Relaxed structures: amorphous Fe40Co36B24

A learned potential made each cell by melting and quenching, and DFT then relaxed it at 0 K.

A cell of the glass, with its volume free (24 B, 36 Co and 40 Fe atoms), relaxed in r2SCAN:
100
Lattice="9.9757 0 0 0 9.9757 0 0 0 9.9757" pbc="T T T"
Fe 9.103 1.672 0.012
Fe 0.979 3.302 0.459
Co 7.104 7.548 0.54
B 3.371 7.731 0.648
Fe 4.312 3.481 0.707
Fe 6.907 5.057 0.728
Fe 1.302 7.35 0.716
Co 2.728 9.78 0.754
Co 4.948 6.415 0.851
B 0.889 0.841 0.96
Fe 5.072 1.105 1.038
B 0.414 5.306 1.052
Fe 2.678 5.348 1.451
Co 8.691 3.892 1.68
Fe 9.307 9.419 1.659
Co 7.53 1.356 1.76
Fe 2.52 2.041 1.784
Fe 4.959 8.725 1.804
B 5.063 4.939 2.134
Fe 8.879 6.336 2.1
Co 9.915 1.963 2.376
Co 6.146 3.24 2.429
Co 7.116 9.081 2.442
B 1.047 6.307 2.499
B 3.704 0.374 2.567
Fe 2.639 8.105 2.593
B 4.389 2.161 2.748
Fe 6.539 6.741 2.741
Fe 0.857 4.285 2.99
Fe 1.401 0.265 3.081
B 8.04 2.679 3.179
Co 3.47 3.893 3.189
Fe 4.2 6.541 3.228
Fe 0.434 8.095 3.295
Co 5.778 0.9 3.519
B 1.501 2.443 3.709
Co 8.583 0.618 3.946
Co 8.087 4.925 4.028
B 9.865 6.214 3.961
Co 8.243 7.691 4.031
Co 5.649 4.89 4.086
Co 4.179 9.115 4.148
Co 3.17 1.444 4.299
Co 2.041 6.111 4.309
Fe 9.512 2.998 4.608
Co 6.9 2.742 4.808
B 0.196 9.442 4.814
B 3.724 5.008 4.853
B 6.378 6.597 4.903
Fe 6.289 8.718 4.902
Fe 2.192 8.685 5.082
B 6.991 0.652 5.273
Fe 4.551 3.094 5.287
Co 2.114 3.569 5.357
Fe 0.876 1.251 5.546
Fe 4.196 6.98 5.513
Fe 0.285 5.017 5.55
Fe 0.162 7.504 5.733
Co 5.075 0.922 5.866
Co 8.499 9.274 5.954
Co 8.054 6.476 6.063
Fe 8.444 1.72 6.29
Fe 5.918 4.953 6.401
Fe 8.237 4.15 6.629
Co 2.976 1.63 6.922
Fe 3.589 4.928 6.921
Fe 6.041 7.479 6.917
Co 3.862 9.143 6.874
Fe 2.067 6.801 6.982
Co 6.42 2.673 7.201
B 1.603 4.687 7.2
Fe 1.298 9.511 7.238
B 4.48 3.065 7.368
Fe 6.585 9.801 7.363
Fe 0.454 2.953 7.55
B 4.08 7.221 7.612
Fe 9.735 5.832 7.651
Co 9.268 0.582 7.981
Fe 8.677 8.166 8.015
B 8.322 2.718 8.206
B 7.3 1.361 8.429
Co 7.363 6 8.394
B 0.731 7.494 8.49
B 3.166 0.225 8.567
Co 4.939 1.367 8.58
Co 2.935 3.423 8.72
Fe 5.404 4.493 8.745
B 6.76 8.105 8.674
Co 2.546 8.265 8.824
B 5.54 6.713 8.864
Co 1.495 1.344 9.064
Co 3.508 6.05 9.146
Co 1.337 5.316 9.187
Co 8.954 4.23 9.298
Fe 4.858 8.751 9.251
Co 0.316 9.22 9.584
B 3.357 1.642 9.785
Co 9.204 6.661 9.809
Fe 6.818 2.769 9.875
Fe 7.154 9.883 9.879

A cell of the glass, with its volume free (24 B, 36 Co and 40 Fe atoms), relaxed in r2SCAN:
100
Lattice="9.9923 0 0 0 9.9923 0 0 0 9.9923" pbc="T T T"
Fe 4.987 2.712 0.053
Co 2.959 8.313 0.094
Fe 0.617 4.966 0.397
Fe 0.677 7.48 0.441
Fe 6.589 0.823 0.462
Fe 2.939 3.949 0.578
Fe 8.2 8.893 0.554
Fe 6.69 6.922 0.906
Co 8.91 3.212 0.994
B 7.637 5.037 1.223
B 2.074 0.03 1.269
Fe 5.05 5.106 1.324
Co 6.702 3.271 1.637
Fe 4.425 7.386 1.623
Co 4.22 9.851 1.559
Fe 0.472 1.463 1.686
Co 2.244 6.073 1.661
Co 2.982 1.912 1.92
B 4.541 3.232 1.99
Co 0.115 9.138 2.074
Co 6.442 9.063 2.217
Co 8.101 1.094 2.322
Co 1.19 3.581 2.309
Fe 9.41 5.192 2.426
Co 8.452 7.331 2.424
Fe 2.29 8.366 2.423
Fe 5.561 1.481 2.594
B 0.584 7.034 2.875
B 6.137 7.129 2.873
Co 6.991 5.343 3.099
Fe 3.243 4.449 3.17
B 5.441 3.972 3.346
Co 1.714 0.457 3.51
B 9.711 0.616 3.493
B 4.111 2.619 3.563
Co 4.68 8.403 3.704
Co 8.449 9.107 3.846
Fe 9.722 2.697 3.964
Fe 7.26 2.868 3.986
Co 2.649 6.731 3.958
Fe 4.059 0.63 4.2
B 8.505 4.51 4.199
Fe 0.935 5.081 4.333
Fe 4.868 5.956 4.268
Co 6.524 0.303 4.389
B 2.758 8.7 4.384
Co 0.707 8.299 4.606
B 8.343 1.123 4.659
Fe 2.214 2.584 4.693
Fe 8.869 6.501 4.726
Fe 6.702 7.639 4.818
B 3.02 5.145 5.169
Fe 4.462 3.606 5.336
Fe 0.238 0.666 5.498
Fe 6.647 4.809 5.578
Co 2.471 9.969 5.788
Co 4.024 7.902 5.891
B 0.535 2.685 6.005
Co 9.07 4.099 6.05
Fe 8.341 9.045 6.144
Fe 6.716 1.938 6.23
B 0.128 5.734 6.251
Fe 1.999 6.844 6.283
Fe 5.428 9.68 6.379
B 9.753 7.427 6.481
Co 3.801 1.664 6.622
Fe 1.762 4.334 6.579
Fe 4.229 5.58 6.937
Co 6.084 7.466 7.148
Co 0.95 8.86 7.117
Co 8.878 1.885 7.168
Fe 8.154 6.213 7.267
B 7.49 4.009 7.438
Co 1.418 1.327 7.527
B 6.24 5.397 7.546
Fe 5.421 3.476 7.596
B 9.573 0.136 7.724
B 0.545 3.104 7.702
Co 3.241 9.447 7.87
B 3.815 7.54 8.043
Co 3.153 3.243 8.246
Fe 0.552 6.286 8.174
Fe 7.299 9.904 8.203
Co 5.168 1.125 8.343
B 1.988 7.797 8.45
Co 9.101 8.277 8.474
B 1.375 4.367 8.633
Co 9.13 4.026 8.69
Co 7.211 2.433 8.864
B 7.179 7.739 8.921
Co 2.82 5.885 9.015
Fe 5.243 6.528 9.131
B 4.512 4.607 9.184
Co 6.725 4.645 9.436
Fe 5.29 8.886 9.388
Fe 9.079 1.213 9.544
Co 0.999 9.767 9.455
Fe 3.08 1.036 9.602
Co 1.139 2.603 9.74
Fe 8.625 6.271 9.776

A cell of the glass, with its volume free (24 B, 36 Co and 40 Fe atoms), relaxed in r2SCAN:
100
Lattice="9.9692 0 0 0 9.9692 0 0 0 9.9692" pbc="T T T"
Fe 6.912 5.919 0.03
Co 4.32 9.087 0.043
Co 1.13 3.846 0.104
Fe 4.252 1.557 0.289
Co 8.707 7.903 0.515
B 7.974 1.937 0.57
Co 3.593 4.032 0.612
B 2.353 2.292 0.76
Co 4.053 6.662 0.8
Co 2.082 8.259 0.921
Fe 0.19 1.893 1.142
Fe 1.857 5.768 1.106
Co 9.472 5.784 1.174
Co 7.972 3.87 1.3
Fe 6.19 7.833 1.549
Fe 7.759 0.013 1.725
Fe 0.191 9.492 1.786
Co 6.306 2.165 1.863
B 7.591 6.026 1.893
Fe 5.607 5.006 1.95
B 0.671 7.364 2.026
B 3.773 8.553 1.983
Fe 2.699 0.557 2.093
B 0.015 4.003 2.085
Co 5.269 0.096 2.22
Co 1.884 3.308 2.449
Fe 4.194 2.814 2.604
B 2.571 7.193 2.587
Fe 8.683 7.664 2.843
Co 3.334 5.176 2.902
Fe 8.616 2.284 2.985
Fe 4.611 7.179 3.275
B 6.971 0.972 3.407
Co 0.746 1.19 3.393
Co 8.631 4.969 3.357
Fe 0.936 5.838 3.578
Fe 6.591 3.557 3.742
Fe 6.734 6.387 3.683
Fe 1.084 8.458 3.96
Fe 6.511 8.949 3.983
Co 3.773 9.322 4.109
Fe 8.842 9.873 4.195
Co 2.84 1.606 4.252
Co 0.519 3.499 4.284
Fe 5.183 1.424 4.476
Fe 4.98 5.088 4.698
Co 2.801 6.906 4.702
B 8.462 3.506 4.784
Co 3.106 3.813 5.03
B 9.587 1.883 5.093
Fe 7.513 1.727 5.239
B 9.429 5.003 5.191
Fe 9.049 7.13 5.184
B 7.081 7.223 5.435
Co 1.262 0.254 5.533
Co 7.432 5.154 5.615
Co 5.157 7.568 5.689
B 5.16 9.668 5.7
Co 1.278 5.078 6.048
B 9.71 8.901 6.002
Co 5.919 3.305 6.224
Co 7.413 9.037 6.192
Fe 1.399 2.481 6.372
Fe 3.147 8.93 6.365
Fe 3.889 1.762 6.606
Fe 1.227 7.402 6.572
Co 9.191 3.43 6.675
B 5.647 5.578 6.692
Fe 3.519 6.046 6.666
Fe 9.069 0.766 6.83
Co 6.131 1.016 6.974
B 2.678 4.02 7.079
Fe 9.337 5.784 7.233
Co 7.059 6.959 7.428
B 2.176 0.937 7.541
Fe 5.187 9 7.763
Fe 0.93 9.405 7.811
B 1.014 4.018 7.938
Fe 4.569 4.152 7.926
Co 7.062 4.664 7.946
Fe 8.917 8.276 7.966
B 7.49 9.948 8.044
Fe 7.678 2.305 8.24
B 5.24 2.226 8.342
B 3.308 9.916 8.387
Co 4.956 6.676 8.475
Fe 0.319 2.038 8.574
Fe 2.799 2.639 8.642
Co 2.813 7.827 8.586
Co 2.501 5.399 8.706
B 8.563 6.416 9.028
Co 0.601 6.873 9.141
Fe 9.02 4.285 9.192
Co 6.812 8.436 9.344
Co 8.915 0.296 9.513
Fe 6.355 0.77 9.663
B 5.034 5.116 9.741
B 0.427 8.821 9.722
Fe 1.836 0.456 9.774
Co 6.042 3.375 9.835

A cell of the glass, with its volume free (24 B, 36 Co and 40 Fe atoms), relaxed in r2SCAN:
100
Lattice="9.9892 0 0 0 9.9892 0 0 0 9.9892" pbc="T T T"
B 8.584 6.211 0.002
Fe 0.265 0.496 0.053
Co 2.791 2.124 0.086
Co 0.922 6.423 0.06
Fe 7.767 2.389 0.187
Fe 9.719 4.418 0.225
B 4.475 0.77 0.293
Fe 5.082 2.756 0.297
Fe 2.923 4.675 0.353
B 6.952 8.741 0.463
B 6.565 3.963 0.687
Co 5.612 7.094 0.953
Co 0.678 2.534 1.12
B 7.673 7.349 1.113
Co 6.44 0.587 1.217
Fe 1.357 8.547 1.247
Co 7.489 5.368 1.506
Co 2.945 6.723 1.49
Fe 4.237 9.018 1.486
Co 8.596 9.196 1.669
Fe 2.372 0.628 1.942
Co 4.926 4.81 1.865
Fe 9.59 6.647 1.951
Co 8.601 1.499 2.15
Co 1.252 4.862 2.101
B 0.313 0.258 2.303
Co 4.567 1.535 2.289
Co 2.829 3.141 2.291
Fe 6.69 3.013 2.519
Co 9.109 3.904 2.708
B 6.676 6.683 2.815
Co 6.417 8.771 2.847
B 2.96 8.482 2.942
B 0.077 8.534 2.994
Fe 4.568 7.108 3.157
Fe 0.764 2.01 3.507
Fe 3.158 5.228 3.471
B 8.079 5.696 3.478
Co 1.581 7.14 3.46
B 2.886 1.594 3.708
Co 8.382 7.677 3.657
Fe 6.567 0.988 3.876
Co 6.173 5.007 3.929
Fe 4.292 9.831 3.959
Fe 9.063 0.115 4.116
Fe 1.581 9.608 4.06
Fe 4.553 2.924 4.181
Fe 0.127 5.541 4.248
Co 8.379 2.324 4.462
B 8.117 4.367 4.605
Fe 2.178 3.506 4.775
B 9.87 3.593 4.752
Fe 6.004 7.175 4.949
Fe 3.315 7.8 5.103
B 2.099 5.925 5.211
Co 7.143 9.135 5.279
Co 4.301 5.425 5.449
B 9.139 8.354 5.358
Co 6.44 3.204 5.501
Fe 2.724 1.134 5.714
Fe 8.383 6.358 5.7
B 5.069 8.945 5.751
Fe 5.275 1.101 5.976
Co 0.83 7.3 6.024
Co 0.313 2.12 6.088
B 2.003 9.029 6.208
Co 0.264 9.791 6.173
Fe 0.794 4.619 6.394
Fe 8.075 1.1 6.572
B 2.08 2.782 6.732
Fe 4.114 3.366 6.66
Fe 8.511 3.798 6.68
B 6.982 7.421 6.833
Fe 6.389 5.264 6.946
B 2.718 7.486 7.111
Co 4.936 7.373 7.151
Co 8.631 8.451 7.301
Fe 3.656 9.368 7.309
Fe 6.322 9.511 7.414
Co 6.591 2.457 7.848
Fe 1.584 1.012 7.94
Co 3.807 5.398 7.863
B 9.557 0.193 8.026
Fe 1.648 5.97 8.007
Fe 9.212 6.139 7.955
Fe 4.204 1.499 8.197
Fe 1.095 8.516 8.264
Co 9.363 2.369 8.468
Fe 1.588 3.475 8.52
B 3.895 3.522 8.77
Co 7.036 7.181 8.85
Co 7.699 4.544 8.957
B 5.107 6.987 9.043
Co 7.825 0.195 9.127
B 5.997 1.108 9.273
Fe 3.191 7.493 9.259
Fe 5.379 5.016 9.443
Co 5.266 9.071 9.367
Co 2.795 9.785 9.601
Co 9.23 8.14 9.663
